Relaxed point defects in CdGaPS (R3m)

Each is one defect in a periodic cell, named by the atoms that it adds and removes. Nearby atoms may have rearranged, and its site needn't be the most stable one. Unless it was free, the lattice is the bulk crystal's, which may come from another functional.

One Cd vacancy (Cd22Ga23P23S23, charge -2), relaxed in r2SCAN+rVV10:
91
Lattice="0 2.2703 13.2932 11.7966 -2.2703 6.6466 9.8305 10.2161 0" pbc="T T T"
P 9.832 10.216 2.28
P 3.907 -0.005 2.511
P 5.899 3.407 2.53
P 7.87 6.841 2.508
P 11.787 6.837 2.508
Ga 3.917 2.262 3.216
Ga 7.862 2.263 3.238
Ga 5.916 5.686 3.215
Ga 9.825 5.693 3.212
Ga 11.696 9.137 3.193
S 3.939 2.27 5.546
S 5.904 5.665 5.546
S 9.829 5.694 5.545
S 13.76 5.681 5.541
S 7.87 9.087 5.543
S 11.813 9.086 5.54
S 10.066 -1.27 5.587
S 7.905 2.246 5.558
S 11.798 2.272 5.552
S 15.777 9.066 5.552
Cd 9.872 0.976 6.619
Cd 13.723 0.974 6.622
Cd 17.854 7.989 6.617
Cd 1.96 1.133 6.677
Cd 5.912 1.13 6.657
Cd 3.926 4.538 6.678
Cd 7.88 4.523 6.663
Cd 11.792 4.536 6.66
Cd 15.729 4.526 6.655
Cd 9.843 7.976 6.671
Cd 13.784 7.961 6.655
P 17.723 7.94 9.15
P 1.956 1.138 9.188
P 5.901 1.135 9.177
P 9.85 1.114 9.151
P 13.746 1.114 9.154
P 3.918 4.536 9.194
P 7.867 4.534 9.184
P 11.801 4.535 9.18
P 15.731 4.541 9.174
P 13.761 7.947 9.175
P 9.832 7.963 9.189
Ga 11.795 -0.115 9.839
Ga 19.757 6.869 9.841
Ga 7.877 -0.01 9.859
Ga 5.889 3.405 9.89
Ga 9.832 3.375 9.869
Ga 13.764 3.377 9.867
Ga 7.872 6.81 9.888
Ga 11.786 6.81 9.886
Ga 15.748 6.822 9.857
Ga 13.748 10.224 9.887
Ga 1.958 3.396 9.989
Ga 9.826 10.222 9.99
S 7.878 0.003 12.188
S 11.804 0.004 12.184
S 1.741 3.267 12.238
S 5.868 3.397 12.21
S 9.825 3.409 12.195
S 13.758 3.414 12.194
S 15.741 6.812 12.186
S 7.863 6.857 12.207
S 11.792 6.862 12.206
S 13.767 10.22 12.201
S 9.83 10.489 12.238
Cd 3.789 2.321 13.272
Cd 7.85 2.27 13.323
Cd 11.794 2.26 13.328
Cd 5.901 5.688 13.303
Cd 9.828 5.692 13.304
Cd 13.754 5.699 13.304
Cd 17.713 5.675 13.31
Cd 15.731 9.094 13.307
Cd 19.681 9.081 13.324
Cd 7.983 9.197 13.27
Cd 11.681 9.202 13.269
P 7.872 2.263 15.838
P 11.797 2.257 15.837
P 9.829 5.68 15.823
P 13.76 5.676 15.822
P 17.699 5.678 15.83
P 15.727 9.087 15.823
P 19.67 9.088 15.833
Ga 5.878 1.152 16.522
Ga 11.79 4.524 16.53
Ga 15.728 4.536 16.536
Ga 13.741 7.959 16.506
Ga 17.705 7.957 16.536
Ga 9.828 1.131 16.634
S 17.692 7.939 18.85
S 15.689 4.511 18.854

Ga in place of one P atom (Cd23Ga24P22S23, charge -2), relaxed in r2SCAN+rVV10:
92
Lattice="0 2.2703 13.2932 11.7966 -2.2703 6.6466 9.8305 10.2161 0" pbc="T T T"
Cd 0.004 0.005 0.031
P 5.89 3.376 2.549
Ga 9.832 10.221 2.511
P 3.97 -0.027 2.574
P 7.835 6.783 2.571
P 11.836 6.777 2.577
Ga 3.911 2.247 3.235
Ga 5.899 5.642 3.243
Ga 9.83 5.685 3.24
Ga 11.763 9.088 3.241
Ga 7.867 2.265 3.254
S 9.822 -1.116 5.509
S 3.934 2.259 5.566
S 7.875 2.264 5.574
S 11.794 2.279 5.594
S 5.893 5.669 5.569
S 9.836 5.668 5.566
S 13.791 5.664 5.584
S 7.804 9.043 5.611
S 11.871 9.034 5.617
S 15.775 9.068 5.575
Cd 1.939 1.112 6.648
Cd 9.835 7.969 6.639
Cd 5.9 1.125 6.679
Cd 9.842 1.1 6.717
Cd 13.74 1.093 6.719
Cd 3.921 4.534 6.658
Cd 7.868 4.544 6.678
Cd 15.759 4.533 6.697
Cd 11.806 4.558 6.695
Cd 13.821 7.934 6.726
Cd 17.758 7.957 6.727
P 1.964 1.134 9.172
P 5.895 1.135 9.194
P 9.819 1.189 9.221
P 13.768 1.182 9.221
P 3.948 4.545 9.168
P 7.841 4.573 9.192
P 11.795 4.551 9.206
P 15.749 4.571 9.207
P 9.81 7.933 9.161
P 13.736 7.948 9.232
P 17.66 7.939 9.229
Ga 7.871 0.001 9.886
Ga 11.79 -0.026 9.888
Ga 1.985 3.406 9.872
Ga 5.892 3.401 9.886
Ga 9.797 3.435 9.888
Ga 13.789 3.429 9.887
Ga 7.844 6.829 9.908
Ga 11.764 6.816 9.906
Ga 15.707 6.84 9.918
Ga 19.687 6.823 9.884
Ga 9.824 10.198 9.868
Ga 13.749 10.225 9.903
S 7.862 0.01 12.213
S 1.991 3.415 12.157
S 5.874 3.405 12.202
S 9.816 3.447 12.212
S 13.763 3.442 12.216
S 7.854 6.838 12.226
S 11.784 6.844 12.229
S 15.716 6.82 12.243
S 9.84 10.202 12.155
S 13.765 10.228 12.222
S 11.792 0.079 12.268
Cd 7.853 2.285 13.302
Cd 5.905 5.669 13.332
Cd 9.821 5.706 13.345
Cd 15.735 9.097 13.343
Cd 19.681 9.065 13.295
Cd 3.897 2.28 13.364
Cd 11.787 2.326 13.354
Cd 13.741 5.7 13.352
Cd 17.667 5.657 13.373
Cd 7.904 9.127 13.364
Cd 11.78 9.133 13.367
P 7.884 2.279 15.809
P 19.658 9.081 15.818
P 11.809 2.284 15.854
P 13.772 5.648 15.863
P 9.834 5.676 15.853
P 17.674 5.684 15.879
P 15.732 9.084 15.855
Ga 5.929 1.15 16.544
Ga 9.83 1.141 16.516
Ga 11.791 4.537 16.573
Ga 15.727 4.52 16.571
Ga 13.769 7.913 16.551
Ga 17.696 7.959 16.556
S 15.714 4.523 18.885
S 17.714 7.958 18.875

P in place of one S atom (Cd23Ga23P24S22, charge -1), relaxed in r2SCAN+rVV10:
92
Lattice="0 2.2703 13.2932 11.7966 -2.2703 6.6466 9.8305 10.2161 0" pbc="T T T"
P 3.927 -0.001 2.515
P 5.89 3.412 2.528
P 7.851 6.806 2.52
P 11.804 6.804 2.521
P 9.828 10.231 2.521
Ga 3.924 2.265 3.222
Ga 7.858 2.272 3.223
Ga 5.902 5.681 3.243
Ga 9.823 5.679 3.212
Ga 11.783 9.074 3.22
S 9.823 -1.089 5.546
S 3.932 2.267 5.538
S 7.856 2.29 5.543
S 11.791 2.29 5.547
S 9.824 5.679 5.535
S 7.873 9.088 5.543
S 11.795 9.086 5.544
S 15.733 9.078 5.546
S 5.887 5.677 5.563
S 13.759 5.678 5.565
Cd 17.725 7.935 6.642
Cd 1.971 1.136 6.675
Cd 5.901 1.134 6.657
Cd 13.752 1.147 6.666
Cd 9.825 1.156 6.666
Cd 3.933 4.528 6.674
Cd 15.727 4.543 6.679
Cd 7.867 4.555 6.669
Cd 11.782 4.556 6.67
Cd 9.833 7.943 6.67
Cd 13.761 7.956 6.669
P 1.962 1.135 9.175
P 5.896 1.135 9.167
P 9.835 1.14 9.178
P 13.754 1.139 9.179
P 3.934 4.54 9.183
P 7.866 4.543 9.177
P 11.792 4.539 9.179
P 15.726 4.54 9.19
P 13.759 7.95 9.18
P 9.831 7.951 9.17
P 17.691 7.951 9.162
Ga 7.86 0.001 9.871
Ga 11.791 -0.01 9.891
Ga 1.965 3.394 9.89
Ga 5.899 3.401 9.878
Ga 9.825 3.404 9.887
Ga 13.754 3.405 9.884
Ga 7.872 6.814 9.886
Ga 11.782 6.813 9.887
Ga 15.725 6.815 9.879
Ga 19.662 6.807 9.865
Ga 13.751 10.223 9.887
Ga 9.825 10.216 9.97
S 7.881 0.008 12.186
S 11.801 0.013 12.208
S 1.967 3.442 12.198
S 5.881 3.389 12.195
S 9.831 3.42 12.203
S 13.766 3.393 12.202
S 7.834 6.792 12.193
S 11.834 6.785 12.194
S 15.745 6.808 12.199
P 9.837 10.218 12.238
S 13.803 10.194 12.195
Cd 3.895 2.245 13.29
Cd 7.862 2.277 13.306
Cd 11.79 2.278 13.325
Cd 5.888 5.664 13.308
Cd 9.833 5.72 13.288
Cd 13.78 5.67 13.317
Cd 17.715 5.683 13.323
Cd 7.922 9.115 13.279
Cd 11.75 9.11 13.28
Cd 15.753 9.08 13.318
Cd 19.665 9.083 13.322
Cd 9.825 12.428 13.279
P 7.858 2.274 15.816
P 11.794 2.271 15.833
P 9.828 5.672 15.806
P 13.771 5.678 15.83
P 17.699 5.683 15.83
P 15.726 9.076 15.828
P 19.665 9.081 15.819
Ga 5.888 1.132 16.519
Ga 9.819 1.125 16.53
Ga 11.793 4.542 16.521
Ga 15.733 4.54 16.53
Ga 13.749 7.951 16.537
Ga 17.701 7.957 16.538
S 15.726 4.548 18.848
S 17.666 7.937 18.844
